Relaxed crystal structures

Mg2VO3 (Fddd), relaxed in HSE06:
{"group": "Fddd", "origin": 2, "cell": {"a": 6.01, "b": 8.465, "c": 17.897}, "sites": [["V", "16g", 0.125, 0.125, 0.7082], ["Mg", "16g", 0.125, 0.125, 0.0415], ["Mg", "16g", 0.125, 0.125, 0.8745], ["O", "16e", 0.882, 0.125, 0.125], ["O", "32h", 0.6211, 0.3791, 0.0431]]}

Zn2V3O8 (P43212), relaxed in HSE06:
{"group": "P4_32_12", "cell": {"a": 8.448, "c": 8.099}, "sites": [["Zn", "8b", 0.0049, 0.2487, 0.3804], ["V", "4a", 0.6221, 0.6221, 0], ["V", "8b", 0.1252, 0.3648, 0.7618], ["O", "8b", 0.0985, 0.1458, 0.7288], ["O", "8b", 0.1066, 0.6141, 0.7225], ["O", "8b", 0.108, 0.637, 0.2647], ["O", "8b", 0.1457, 0.8497, 0.4768]]}

Al2VO4 (I-42d), relaxed in HSE06:
{"group": "I-42d", "cell": {"a": 8.079, "c": 16.352}, "sites": [["V", "16e", 0.1166, 0.1259, 0.0643], ["Al", "16e", 0.1291, 0.1249, 0.562], ["Al", "8c", 0, 0, 0.2542], ["Al", "8d", 0.736, 0.25, 0.125], ["O", "16e", 0.8589, 0.1298, 0.0626], ["O", "16e", 0.8893, 0.114, 0.5574], ["O", "16e", 0.1416, 0.1126, 0.1932], ["O", "16e", 0.3821, 0.1375, 0.0708]]}

Al2VO4 (C2), relaxed in HSE06:
{"group": "C2", "cell": {"a": 11.468, "b": 11.419, "c": 8.153, "beta": 91.14}, "sites": [["V", "2b", 0, 0.25, 0.5], ["V", "2a", 0, 0.4881, 0], ["V", "4c", 0.2462, 0.2425, 0.5052], ["V", "4c", 0.6274, 0.1155, 0.2561], ["V", "4c", 0.6203, 0.8759, 0.2484], ["Al", "2a", 0, -0.0079, 0], ["Al", "2b", 0, 0.7421, 0.5], ["Al", "4c", 0.2493, -0.0068, 0], ["Al", "4c", 0.1233, 0.1201, 0.2506], ["Al", "4c", 0.125, 0.8669, 0.2491], ["Al", "4c", 0.3701, -0.0006, 0.3707], ["Al", "4c", 0.8827, -0.01, 0.3762], ["Al", "4c", 0.6293, 0.2427, 0.8737], ["Al", "4c", 0.629, 0.7412, 0.8794], ["O", "4c", 0.2346, -0.0061, 0.2388], ["O", "4c", 0.4908, -0.0008, 0.2486], ["O", "4c", 0.3699, 0.8784, 0.4978], ["O", "4c", 0.3841, 0.1286, 0.4894], ["O", "4c", 0.7652, -0.0078, 0.2322], ["O", "4c", 0.0093, -0.0085, 0.2357], ["O", "4c", 0.8853, 0.8656, 0.5148], ["O", "4c", 0.8785, 0.1082, 0.5174], ["O", "4c", 0.4994, 0.256, 0.7425], ["O", "4c", 0.7581, 0.2337, 0.7552], ["O", "4c", 0.6387, 0.1139, -0.0038], ["O", "4c", 0.6199, 0.3757, 0.0087], ["O", "4c", 0.4983, 0.7299, 0.7609], ["O", "4c", 0.7561, 0.7552, 0.7601], ["O", "4c", 0.6218, 0.6065, 0.0094], ["O", "4c", 0.6415, 0.8719, -0.0059]]}

AlVO3 (R32), relaxed in HSE06:
{"group": "R32", "cell": {"a": 9.819, "c": 13.355}, "sites": [["V", "6c", 0, 0, 0.1042], ["V", "18f", 0.4979, -0.0039, 0.3974], ["Al", "6c", 0, 0, 0.4002], ["Al", "18f", 0.4961, -0.0071, 0.1009], ["O", "9d", 0.8484, 0, 0], ["O", "9d", 0.3578, 0, 0], ["O", "18f", 0.8455, 0.4933, -0.0026], ["O", "9e", 0.1506, 0, 0.5], ["O", "9e", 0.6619, 0, 0.5], ["O", "18f", 0.1512, 0.4899, 0.4982]]}

Al2VO4 (P4122), relaxed in HSE06:
{"group": "P4_122", "cell": {"a": 5.768, "c": 7.995}, "sites": [["V", "4a", 0, 0.2387, 0], ["Al", "4b", 0.5, 0.2444, 0], ["Al", "4c", 0.2608, 0.2608, 0.375], ["O", "8d", 0.9951, 0.7261, 0.2371], ["O", "8d", 0.5119, 0.269, 0.2383]]}

Al2VO4 (I-42d), relaxed in r2SCAN+U:
{"group": "I-42d", "cell": {"a": 8.097, "c": 16.386}, "sites": [["V", "16e", 0.1166, 0.1261, 0.0643], ["Al", "16e", 0.1289, 0.1249, 0.562], ["Al", "8c", 0, 0, 0.2542], ["Al", "8d", 0.7356, 0.25, 0.125], ["O", "16e", 0.8585, 0.1301, 0.0627], ["O", "16e", 0.8894, 0.1139, 0.5574], ["O", "16e", 0.1419, 0.1122, 0.1933], ["O", "16e", 0.3823, 0.1375, 0.0708]]}

Al2VO4 (Imma), relaxed in HSE06:
{"group": "Imma", "cell": {"a": 5.645, "b": 11.708, "c": 8.178}, "sites": [["Al", "4a", 0, 0, 0], ["Al", "4e", 0, 0.25, 0.9715], ["V", "8g", 0.25, 0.1275, 0.25], ["Al", "8h", 0, 0.1195, 0.6323], ["O", "4e", 0, 0.25, 0.197], ["O", "4e", 0, 0.25, 0.7442], ["O", "8h", 0, 0.9974, 0.2303], ["O", "16j", 0.2334, 0.1231, 0.9882]]}

Al2VO4 (Imma), relaxed in HSE06:
{"group": "Imma", "cell": {"a": 5.846, "b": 5.578, "c": 8.193}, "sites": [["V", "4a", 0, 0, 0], ["Al", "4d", 0.25, 0.25, 0.75], ["Al", "4e", 0, 0.25, 0.3858], ["O", "8h", 0, 0.9862, 0.2547], ["O", "8i", 0.2614, 0.25, 0.9802]]}

MgAl2O4 (Imma), no spin, relaxed in HSE06:
{"group": "Imma", "cell": {"a": 5.712, "b": 5.646, "c": 8.035}, "sites": [["Mg", "4a", 0, 0, 0], ["Al", "4d", 0.25, 0.25, 0.75], ["Al", "4e", 0, 0.25, 0.3849], ["O", "8h", 0, 0.9855, 0.2536], ["O", "8i", 0.2492, 0.25, 0.9843]]}

MgAl2O4 (P4122), no spin, relaxed in HSE06:
{"group": "P4_122", "cell": {"a": 5.689, "c": 8}, "sites": [["Mg", "4a", 0, 0.2473, 0], ["Al", "4b", 0.5, 0.2468, 0], ["Al", "4c", 0.2546, 0.2546, 0.375], ["O", "8d", 0.9891, 0.7346, 0.2441], ["O", "8d", 0.5088, 0.2646, 0.2381]]}
